Relaxed surfaces of AlSi2Zr3S3 (Pmmn)

Miller indices refer to the conventional cell with roughly a = 10.8 Å, b = 3.6 Å, c = 8.2 Å. A slab's termination, or an adsorbate's site, needn't be the most stable one. Unless it was free, the lattice is the bulk crystal's, which may come from another functional.

A (001) slab (4 Al, 12 S, 8 Si and 12 Zr atoms), relaxed in r2SCAN:
36
Lattice="3.564 0 0 0 10.7518 0 0 0 29.4289" pbc="T T F"
S 0.891 0.902 7.446
S 0.891 4.474 7.446
S 0.891 8.064 7.494
Zr 2.673 2.688 8.349
Zr 2.673 6.248 8.382
Zr 2.673 9.88 8.382
Si 2.673 0.862 10.612
Al 0.891 2.688 10.612
Si 2.673 4.514 10.612
Si 0.891 6.236 10.621
Al 2.673 8.064 10.623
Si 0.891 9.892 10.621
Zr 0.891 0.871 12.869
Zr 0.891 4.505 12.869
Zr 0.891 8.064 12.899
S 2.673 2.688 13.688
S 2.673 6.282 13.73
S 2.673 9.846 13.73
S 0.891 0.906 15.699
S 0.891 4.47 15.699
S 0.891 8.064 15.741
Zr 2.673 2.688 16.53
Zr 2.673 6.247 16.56
Zr 2.673 9.881 16.56
Si 2.673 0.86 18.808
Al 0.891 2.688 18.806
Si 2.673 4.516 18.808
Si 0.891 6.238 18.817
Al 2.673 8.064 18.816
Si 0.891 9.89 18.817
Zr 0.891 0.872 21.047
Zr 0.891 4.504 21.047
Zr 0.891 8.064 21.08
S 2.673 2.688 21.935
S 2.673 6.278 21.983
S 2.673 9.85 21.983

A (311) slab (10 Al, 30 S, 20 Si and 30 Zr atoms), relaxed in r2SCAN:
90
Lattice="8.9435 0 0 4.2608 14.5522 0 0 0 25.7798" pbc="T T F"
S 1.777 0.827 7.605
S 3.105 5.698 7.601
S 4.605 10.55 7.603
Zr 3.187 8.32 7.816
Si 7.971 2.923 7.949
Zr 1.811 3.429 7.857
Si 10.1 10.182 7.921
Zr 4.713 13.156 7.872
Si 7.221 0.554 8.032
Al 8.478 5.424 8.015
Al 10.671 12.667 8.004
Si 9.31 7.903 8.057
S 5.764 7.556 8.242
S 4.36 2.71 8.259
S 7.251 12.403 8.279
Zr 7.185 9.754 8.628
Zr 4.329 0.108 8.696
Zr 5.682 4.951 8.66
Zr 9.272 1.243 9.94
Zr 10.649 6.13 9.944
Zr 12.145 10.973 9.942
S 1.772 3.476 10.293
S 3.21 8.321 10.267
S 4.648 13.165 10.299
Si 6.475 0.742 10.395
Al 7.191 3.21 10.361
Si 8.586 8.028 10.409
Al 9.336 10.475 10.369
Si 7.841 5.663 10.493
Si 10.009 12.944 10.484
S 5.78 10.203 10.749
S 2.91 0.52 10.779
S 4.301 5.361 10.758
Zr 4.372 2.722 10.984
Zr 5.797 7.547 10.974
Zr 7.238 12.424 11.012
Zr 9.213 3.949 12.39
Zr 10.667 8.777 12.364
Zr 12.054 13.609 12.374
S 9.277 1.274 12.599
S 10.722 6.129 12.597
S 12.151 10.965 12.588
Al 5.752 1.009 12.887
Si 6.467 3.448 12.892
Si 7.159 5.831 12.888
Al 7.874 8.271 12.893
Si 8.598 10.721 12.893
Si 9.289 13.11 12.887
S 2.905 3.151 13.182
S 4.35 8.006 13.18
S 5.736 12.867 13.191
Zr 2.959 0.502 13.416
Zr 4.413 5.331 13.389
Zr 5.833 10.223 13.406
Zr 7.829 1.733 14.806
Zr 9.255 6.557 14.796
Zr 10.649 11.407 14.768
S 9.325 3.919 15.022
S 10.717 8.759 15.001
S 12.107 13.628 15.031
Si 5.785 3.617 15.287
Si 7.878 10.888 15.296
Si 5.04 1.251 15.371
Al 6.435 6.07 15.419
Si 7.151 8.537 15.385
Al 8.551 13.357 15.411
S 1.473 0.959 15.513
S 2.911 5.803 15.487
S 4.296 10.667 15.48
Zr 2.977 3.149 15.836
Zr 4.354 8.036 15.84
Zr 5.742 12.858 15.837
Zr 7.944 4.328 17.12
Zr 9.298 9.171 17.084
Zr 10.701 14.078 17.151
S 7.863 1.724 17.538
S 9.266 6.569 17.521
S 10.636 11.428 17.5
Si 4.316 1.376 17.723
Si 6.405 8.725 17.748
Al 5.148 3.855 17.765
Si 5.656 6.356 17.831
Al 7.216 11.164 17.775
Zr 2.872 5.851 17.923
Zr 4.231 10.676 17.908
Si 7.787 13.65 17.859
Zr 1.496 0.96 17.964
S 1.577 3.582 18.179
S 2.906 8.452 18.175
S 4.338 13.282 18.177

A (310) slab (10 Al, 30 S, 20 Si and 30 Zr atoms), relaxed in r2SCAN with the first 36 atoms held:
90
Lattice="8.2027 0 0 0 15.1631 0 0 0 26.4137" pbc="T T F"
S 3.113 1.285 11.309
Zr 5.946 1.309 11.332
Zr 2.256 3.802 11.298
S 5.09 3.826 11.322
S 3.075 6.346 11.315
Zr 5.918 6.346 11.315
Zr 2.256 8.891 11.332
S 5.09 8.867 11.309
S 3.113 11.407 11.322
Zr 5.946 11.383 11.298
Zr 2.284 13.928 11.315
S 5.128 13.928 11.315
Si 0.001 0.06 12.603
Si 8.201 2.538 12.554
Al 8.2 5.09 12.579
Si 8.201 7.641 12.603
Si 0.001 10.119 12.554
Al 0.003 12.671 12.579
Zr 2.256 1.289 13.825
S 5.09 1.312 13.849
S 3.075 3.833 13.842
Zr 5.918 3.833 13.842
S 5.09 6.354 13.836
S 3.113 8.894 13.849
Zr 5.946 8.87 13.825
Zr 2.284 11.415 13.842
S 5.128 11.415 13.842
S 3.113 13.935 13.836
Zr 2.256 6.378 13.859
Zr 5.946 13.959 13.859
Si 8.201 0.025 15.081
Al 8.2 2.577 15.106
Si 8.201 5.128 15.13
Si 0.001 7.606 15.081
Al 0.003 10.158 15.106
Si 0.001 12.71 15.13
Si 7.728 7.396 7.457
Si 0.474 14.978 7.457
Si 8.143 5.087 7.628
Si 0.06 12.669 7.628
Al 7.351 1.701 7.845
Al 0.852 9.282 7.845
S 5.158 1.3 8.687
S 3.055 3.765 8.662
S 4.973 6.365 8.738
S 3.044 8.882 8.687
S 5.148 11.347 8.662
S 3.23 13.946 8.738
Zr 2.191 6.284 8.822
Zr 6.012 13.865 8.822
Zr 2.371 1.255 8.902
Zr 5.865 3.912 8.904
Zr 5.832 8.837 8.902
Zr 2.338 11.494 8.904
Al 0.054 0.022 9.98
Si 8.17 5.052 10.022
Al 8.149 7.604 9.98
Si 0.032 12.634 10.022
Si 0.003 2.596 10.095
Si 8.2 10.178 10.095
S 3.094 1.325 16.297
S 5.092 3.836 16.311
S 3.145 6.377 16.307
S 5.109 8.906 16.297
S 3.11 11.418 16.311
S 5.057 13.958 16.307
Zr 5.935 1.309 16.376
Zr 2.244 3.872 16.387
Zr 5.978 6.356 16.352
Zr 2.268 8.891 16.376
Zr 5.959 11.453 16.387
Zr 2.224 13.938 16.352
Si 0.029 5.104 17.704
Si 8.173 12.686 17.704
Al 8.198 0.062 17.792
Si 0.023 2.616 17.796
Al 0.005 7.643 17.792
Si 8.18 10.197 17.796
Zr 2.482 1.357 18.639
Zr 5.841 3.852 18.629
Zr 2.494 6.36 18.641
Zr 5.721 8.938 18.639
Zr 2.362 11.434 18.629
Zr 5.709 13.941 18.641
S 5.242 6.39 19.044
S 2.96 13.972 19.044
S 5.219 1.316 19.07
S 3.064 3.858 19.062
S 2.983 8.898 19.07
S 5.139 11.439 19.062

A (310) slab (10 Al, 30 S, 20 Si and 30 Zr atoms), relaxed in r2SCAN:
90
Lattice="8.2027 0 0 0 15.1631 0 0 0 27.6357" pbc="T T F"
Si 8.086 3.092 7.696
Al 0.934 0.927 7.84
Si 0.046 10.757 7.863
S 2.893 6.376 8.581
S 5.076 8.87 8.628
S 5.294 13.968 8.564
S 3.202 1.296 8.67
S 5.071 3.882 8.676
S 3.153 11.433 8.679
Zr 6.057 1.405 8.862
Zr 2.324 3.774 8.898
Zr 2.215 8.965 8.895
Zr 5.853 11.388 8.908
Zr 5.616 6.414 9.021
Zr 2.549 13.926 8.954
Al 8.132 5.094 9.891
Si 8.125 7.606 9.902
Al 0.071 12.623 9.862
Si 0.042 2.548 10.038
Si 0.075 15.144 10.042
Si 8.153 10.04 10.07
Zr 5.998 13.948 11.226
Zr 2.31 1.294 11.267
S 5.143 1.31 11.267
S 3.069 3.848 11.32
Zr 5.914 3.824 11.291
Zr 2.196 6.381 11.258
S 3.068 8.887 11.297
Zr 5.898 8.865 11.27
Zr 2.298 11.402 11.314
S 5.131 11.423 11.333
S 3.164 13.933 11.341
S 5.031 6.348 11.368
Si 0.033 0.016 12.496
Si 8.168 7.597 12.477
Si 0.023 12.69 12.543
Al 0.015 2.569 12.597
Si 8.187 5.123 12.551
Al 8.187 10.148 12.573
S 3.098 1.32 13.813
Zr 5.944 1.316 13.81
S 5.112 3.835 13.824
Zr 2.25 3.872 13.811
Zr 5.952 6.35 13.824
S 3.091 6.387 13.812
Zr 2.259 8.906 13.826
S 5.105 8.901 13.823
S 3.099 11.413 13.834
Zr 5.949 11.447 13.813
Zr 2.253 13.937 13.823
S 5.104 13.972 13.802
Al 8.188 7.652 15.039
Al 0.016 0.073 15.062
Si 0.015 5.098 15.084
Si 8.169 10.206 15.14
Si 8.18 12.694 15.092
Si 0.034 2.625 15.159
S 5.135 1.334 16.339
S 3.172 3.873 16.268
Zr 2.289 6.397 16.344
S 5.134 6.373 16.316
S 5.039 11.451 16.295
S 3.072 13.962 16.303
Zr 5.905 13.983 16.322
Zr 2.305 1.357 16.366
Zr 6.006 3.84 16.378
S 3.06 8.912 16.369
Zr 5.893 8.927 16.369
Zr 2.204 11.436 16.41
Si 0.05 0.182 17.566
Si 8.16 7.674 17.598
Si 8.128 10.24 17.593
Si 0.078 2.615 17.733
Al 0.07 5.128 17.744
Al 8.132 12.761 17.774
Zr 2.587 3.807 18.614
Zr 5.987 1.256 18.741
Zr 5.879 6.447 18.738
Zr 5.653 11.459 18.681
Zr 2.349 13.997 18.727
Zr 2.146 8.817 18.773
S 3.127 1.351 19.007
S 3.132 6.339 18.96
S 5 8.925 18.966
S 5.049 13.952 18.957
S 5.31 3.846 19.055
S 2.909 11.416 19.071
Al 7.269 9.295 19.796
Si 8.157 14.627 19.773
Si 0.117 7.129 19.94

A (211) slab (8 Al, 24 S, 16 Si and 24 Zr atoms), relaxed in r2SCAN:
72
Lattice="8.9435 0 0 2.8405 12.5833 0 0 0 26.3891" pbc="T T F"
S 1.856 1.839 7.43
Si 7.093 1.624 7.771
Zr 3.341 12.364 7.995
S 3.219 9.733 8.3
Al 9.29 11.845 8.323
Zr 4.266 1.232 8.57
S 5.844 11.594 8.618
Si 8.691 9.44 8.709
Zr 1.803 7.594 8.932
S 1.721 5.012 9.199
Si 7.91 7.241 9.264
Zr 9.252 2.725 9.453
S 4.347 6.93 9.506
Zr 5.785 9.125 9.479
Al 7.093 4.839 9.561
Si 6.408 2.401 9.972
S 0.367 0.244 10.376
Zr 4.275 4.477 10.381
S 2.889 2.214 10.492
Zr 10.734 10.568 10.516
Si 5.735 0.039 10.656
Al 7.922 10.189 11.052
S 10.758 8.046 11.348
Zr 5.811 12.214 11.267
Zr 9.242 5.825 11.386
S 4.368 9.986 11.462
Si 7.181 7.799 11.55
Si 6.443 5.48 12.002
S 9.259 3.276 12.083
Zr 4.392 7.418 12.203
Zr 7.786 1.064 12.326
Al 5.737 3.075 12.434
S 2.886 5.246 12.396
Si 5.032 0.671 12.945
Zr 2.942 2.671 13.079
S 10.749 11.093 13.099
S 1.457 0.487 13.29
Zr 9.264 8.909 13.31
Si 7.174 10.91 13.444
S 9.319 6.335 13.993
Al 6.469 8.506 13.955
Zr 4.42 10.517 14.063
Zr 7.814 4.163 14.186
S 2.947 8.304 14.306
Si 5.763 6.101 14.387
Si 5.025 3.782 14.839
S 7.838 1.595 14.927
S 1.448 3.535 15.041
Zr 2.964 5.755 15.003
Zr 9.235 11.95 15.122
Al 4.284 1.392 15.337
Si 6.471 11.541 15.733
Zr 1.472 1.013 15.873
S 9.317 9.366 15.897
Zr 7.931 7.103 16.008
S 2.895 11.336 16.013
Si 5.798 9.179 16.418
Al 5.113 6.742 16.828
Zr 6.421 2.455 16.91
S 7.859 4.651 16.883
Zr 2.954 8.855 16.936
Si 4.296 4.34 17.125
S 1.541 6.568 17.19
Zr 1.46 3.987 17.457
Si 3.515 2.141 17.68
Zr 7.94 10.348 17.819
S 9.202 12.57 17.772
S 8.987 1.847 18.089
Al 5.756 12.319 18.067
Zr 2.762 11.8 18.394
Si 5.113 9.956 18.618
S 10.35 9.742 18.959

A (110) slab (8 Al, 24 S, 16 Si and 24 Zr atoms), relaxed in r2SCAN:
72
Lattice="8.2027 0 0 0 11.3271 0 0 0 28.5319" pbc="T T F"
S 3.061 3.331 7.953
S 5.194 9.037 7.952
Al 7.36 1.181 8.117
Zr 5.652 3.404 8.354
Zr 2.688 9.015 8.418
Si 0.463 10.558 8.402
Si 7.857 5.084 8.491
S 3.028 6.701 9.096
S 5.111 1.049 9.175
Zr 2.375 1.235 9.289
Zr 5.81 6.889 9.307
Si 8.129 2.996 9.717
Si 0.049 8.567 9.747
Zr 2.223 4.502 10.235
Zr 5.993 10.17 10.281
S 4.996 4.599 10.415
S 3.221 10.264 10.429
Al 8.169 6.217 10.739
Al 0.061 0.561 10.799
S 3.104 2.305 11.467
Zr 5.936 2.29 11.462
Zr 2.26 7.946 11.458
S 5.107 7.966 11.483
Si 8.182 3.963 11.987
Si 0.028 9.619 11.967
Zr 2.286 0.043 12.599
S 5.162 0.019 12.576
S 3.044 5.677 12.557
Zr 5.916 5.696 12.6
Si 0.004 1.762 13.132
Si 8.194 7.418 13.141
Zr 2.236 3.409 13.706
S 5.085 3.427 13.702
S 3.117 9.1 13.704
Zr 5.964 9.074 13.718
Al 8.196 5.129 14.273
Al 0.006 10.797 14.259
S 3.118 1.172 14.83
Zr 5.967 1.19 14.826
S 5.085 6.825 14.828
Zr 2.238 6.852 14.814
Si 8.198 2.836 15.399
Si 0.008 8.508 15.391
Zr 5.916 4.556 15.933
Zr 2.286 10.23 15.932
S 3.041 4.58 15.956
S 5.159 10.249 15.975
Si 0.021 0.636 16.545
Si 8.175 6.307 16.565
S 3.095 7.959 17.049
Zr 2.267 2.309 17.07
S 5.099 2.293 17.065
Zr 5.943 7.98 17.074
Al 8.142 4.038 17.733
Al 0.034 9.709 17.793
S 3.207 -0.001 18.117
S 4.981 5.662 18.103
Zr 5.98 0.097 18.297
Zr 2.21 5.756 18.251
Si 0.074 1.603 18.815
Si 8.154 7.359 18.785
Zr 5.828 3.364 19.243
Zr 2.393 9.037 19.225
S 3.091 3.55 19.357
S 5.175 9.225 19.436
Si 0.346 10.842 20.041
Si 7.74 5.368 20.13
Zr 5.515 6.91 20.114
Zr 2.55 1.195 20.178
Al 0.843 3.418 20.415
S 5.142 1.268 20.579
S 3.009 6.889 20.58

A (301) slab (8 Al, 24 S, 16 Si and 24 Zr atoms), relaxed in r2SCAN:
72
Lattice="3.564 0 0 0 26.8543 0 0 0 27.3166" pbc="T T F"
S 2.673 8.623 7.469
S 2.673 17.706 7.459
S 2.673 26.509 7.538
Al 2.673 13.857 7.724
Si 2.673 4.85 7.831
Si 2.673 22.772 7.934
Zr 0.891 7.135 8.682
Zr 2.673 10.986 8.748
Zr 0.891 16.206 8.673
Zr 2.673 20.051 8.726
Zr 2.673 2.05 8.788
Zr 0.891 25.055 8.795
Si 0.891 13.11 9.412
Al 0.891 4.241 9.46
Si 0.891 22.217 9.465
S 0.891 9.605 10.012
S 0.891 18.666 10.009
S 0.891 0.688 10.063
S 2.673 7.066 10.714
S 2.673 16.085 10.653
S 2.673 25.038 10.802
Si 2.673 12.516 11.077
Si 2.673 3.55 11.235
Al 2.673 21.517 11.192
Zr 2.673 9.674 11.935
Zr 2.673 0.782 12.002
Zr 0.891 14.586 11.963
Zr 2.673 18.686 11.952
Zr 0.891 5.625 12.099
Zr 0.891 23.594 12.138
Si 0.891 2.879 12.848
Al 0.891 11.795 12.777
Si 0.891 20.761 12.882
S 0.891 8.215 13.235
S 0.891 17.164 13.195
S 0.891 26.162 13.339
S 2.673 14.632 13.978
S 2.673 5.725 14.081
S 2.673 23.63 14.121
Si 2.673 20.034 14.434
Al 2.673 2.145 14.54
Si 2.673 11.061 14.469
Zr 2.673 8.316 15.217
Zr 2.673 17.201 15.178
Zr 0.891 13.158 15.315
Zr 0.891 4.266 15.381
Zr 0.891 22.108 15.365
Zr 2.673 26.209 15.354
Si 0.891 10.39 16.082
Al 0.891 19.277 16.124
Si 0.891 1.424 16.239
S 0.891 15.756 16.515
S 0.891 6.874 16.603
S 0.891 24.709 16.664
S 2.673 4.336 17.305
S 2.673 13.252 17.254
S 2.673 22.129 17.308
Si 2.673 0.83 17.904
Al 2.673 9.699 17.857
Si 2.673 18.578 17.851
Zr 0.891 11.89 18.528
Zr 2.673 15.74 18.522
Zr 0.891 2.954 18.569
Zr 2.673 6.805 18.635
Zr 0.891 20.743 18.591
Zr 2.673 24.588 18.643
Si 0.891 18.023 19.382
Si 0.891 9.09 19.485
Al 0.891 0.083 19.592
S 0.891 5.317 19.848
S 0.891 14.285 19.778
S 0.891 23.088 19.857

A (011) slab (8 Al, 24 S, 16 Si and 24 Zr atoms), relaxed in r2SCAN:
72
Lattice="8.9435 0 0 0 10.7518 0 0 0 27.259" pbc="T T F"
S 1.892 0.89 7.49
S 1.892 4.485 7.49
S 1.834 8.064 7.469
Si 7.043 0.648 7.791
Si 7.043 4.728 7.791
Al 6.964 8.064 7.849
Zr 0.494 2.688 8.719
Zr 0.369 6.266 8.712
Zr 0.369 9.862 8.712
Zr 4.291 0.874 8.75
Zr 4.291 4.502 8.75
Zr 4.172 8.064 8.757
Al 6.518 2.688 9.279
Si 6.368 6.203 9.521
Si 6.368 9.925 9.521
S 2.923 2.688 10.012
S 2.859 6.269 10.014
S 2.859 9.858 10.014
S 0.361 0.899 10.713
S 0.361 4.477 10.713
S 0.318 8.064 10.708
Si 5.752 0.897 11.153
Si 5.752 4.479 11.153
Al 5.753 8.064 11.163
Zr 2.956 0.871 11.947
Zr 2.956 4.505 11.947
Zr 2.93 8.064 11.932
Zr 7.838 2.688 12.033
Zr 7.822 6.247 12.056
Zr 7.822 9.88 12.056
Al 5.026 2.688 12.831
Si 5.047 6.216 12.803
Si 5.047 9.911 12.803
S 1.49 2.688 13.234
S 1.458 6.286 13.232
S 1.458 9.841 13.232
S 7.908 0.91 14.027
S 7.908 4.466 14.027
S 7.876 8.064 14.025
Al 4.34 8.064 14.428
Si 4.319 0.84 14.456
Si 4.319 4.536 14.456
Zr 1.544 0.871 15.203
Zr 1.544 4.504 15.203
Zr 1.527 8.064 15.226
Zr 6.435 2.688 15.327
Zr 6.409 6.247 15.312
Zr 6.409 9.881 15.312
Al 3.612 2.688 16.096
Si 3.614 6.273 16.106
Si 3.614 9.855 16.106
S 0.061 6.275 16.546
S 0.061 9.853 16.546
S 0.104 2.688 16.551
S 6.506 0.893 17.245
S 6.506 4.483 17.245
S 6.443 8.064 17.247
Si 2.997 0.827 17.738
Si 2.997 4.549 17.738
Al 2.848 8.064 17.98
Zr 0.053 0.89 18.547
Zr 5.194 2.688 18.502
Zr 0.053 4.486 18.547
Zr 5.074 6.25 18.509
Zr 8.872 8.064 18.54
Zr 5.074 9.878 18.509
Al 2.402 2.688 19.41
Si 2.323 6.024 19.468
Si 2.323 10.104 19.468
S 7.532 2.688 19.79
S 7.473 6.266 19.769
S 7.473 9.861 19.769

A (111) slab (8 Al, 24 S, 16 Si and 24 Zr atoms), relaxed in r2SCAN with the first 28 atoms held:
72
Lattice="8.9435 0 0 1.4203 11.2377 0 0 0 28.2633" pbc="T T F"
Zr 2.968 1.956 11.717
Al 5.745 5.576 12.048
Al 6.461 11.194 12.05
Zr 7.817 3.576 12.381
S 2.928 11.076 12.441
Zr 2.943 5.365 12.742
S 9.313 9.128 12.718
Si 5.036 3.353 13.081
Si 5.749 8.972 13.082
Zr 7.817 7.052 13.438
S 1.472 3.28 13.471
S 7.893 1.302 13.755
Zr 2.968 8.768 13.788
Si 4.329 1.229 14.145
Si 5.036 6.848 14.144
S 1.472 6.691 14.508
Zr 7.843 10.454 14.484
Zr 1.548 1.006 14.845
S 7.858 4.744 14.785
Al 4.325 4.625 15.176
Al 5.04 10.244 15.178
Zr 6.397 2.626 15.509
S 1.508 10.125 15.568
S 7.893 8.177 15.845
Zr 1.522 4.414 15.87
Si 3.616 2.402 16.209
Si 4.329 8.021 16.21
Zr 6.397 6.101 16.565
S 1.867 3.175 7.468
Si 7.082 3.069 7.844
Zr 0.5 1.309 8.493
S 1.806 6.646 8.496
Zr 4.295 2.855 8.707
Al 6.437 0.887 8.936
Al 6.973 6.511 8.86
Zr 9.305 4.571 9.19
S 2.984 0.733 9.295
S 1.808 10.101 9.433
Zr 4.174 6.282 9.705
Si 6.408 4.249 9.848
Si 7.219 9.898 9.907
Zr 9.284 7.985 10.259
S 2.877 4.202 10.391
S 0.37 2.326 10.691
Zr 4.363 9.796 10.713
Si 6.402 7.855 10.928
Si 5.743 2.175 11.021
Zr 7.882 0.133 11.362
S 2.881 7.69 11.398
S 9.265 5.712 11.618
S 8.989 2.313 16.632
S 6.474 0.322 16.866
Zr 1.512 7.858 16.929
Si 2.941 0.259 17.334
Si 3.589 5.892 17.27
Zr 6.476 9.439 17.548
S 8.981 5.684 17.578
S 6.411 3.816 17.886
Zr 0.072 0.066 18.012
Al 3.676 9.28 18.441
Zr 5.057 1.706 18.541
Al 2.843 3.637 18.518
S 9.035 9.146 18.848
S 6.421 7.313 18.989
Zr 8.886 3.408 19.053
Si 2.874 7.03 19.264
Si 2.278 1.286 19.37
Zr 5.044 5.249 19.578
S 7.466 1.362 19.751
Zr 8.971 6.687 19.815
Si 2.248 5.123 20.508
S 7.48 4.838 20.771

A (100) slab (4 Al, 12 S, 8 Si and 12 Zr atoms), relaxed in r2SCAN:
36
Lattice="7.128 0 0 0 8.2027 0 0 0 25.7518" pbc="T T F"
S 2.659 2.94 7.418
Zr 2.65 5.437 7.828
Al 0.762 7.538 7.777
S 4.587 5.163 9.227
Si 2.731 0.038 9.286
Si 6.205 0.277 9.265
S 0.814 5.107 9.297
Zr 1.004 2.305 9.408
Zr 4.346 2.353 9.399
Si 0.894 0.083 11.002
Si 4.457 0.058 11.032
S 2.682 3.186 11.145
S 6.247 3.205 11.077
Zr 2.702 5.995 11.059
Zr 6.235 6.054 11.059
Al 2.683 0.075 12.882
Al 6.247 0.075 12.87
Zr 0.896 2.341 12.886
Zr 4.46 2.341 12.866
S 0.906 5.226 12.878
S 4.47 5.226 12.874
S 6.246 3.186 14.607
Si 0.893 0.058 14.72
S 2.683 3.205 14.675
Zr 6.266 5.995 14.693
Zr 2.671 6.054 14.693
Si 4.458 0.083 14.75
Zr 4.568 2.305 16.344
Zr 0.782 2.353 16.352
Si 6.295 0.038 16.466
Si 2.641 0.277 16.487
S 4.378 5.107 16.455
S 1.024 5.163 16.525
Zr 6.214 5.437 17.923
Al 4.326 7.538 17.975
S 6.223 2.94 18.333
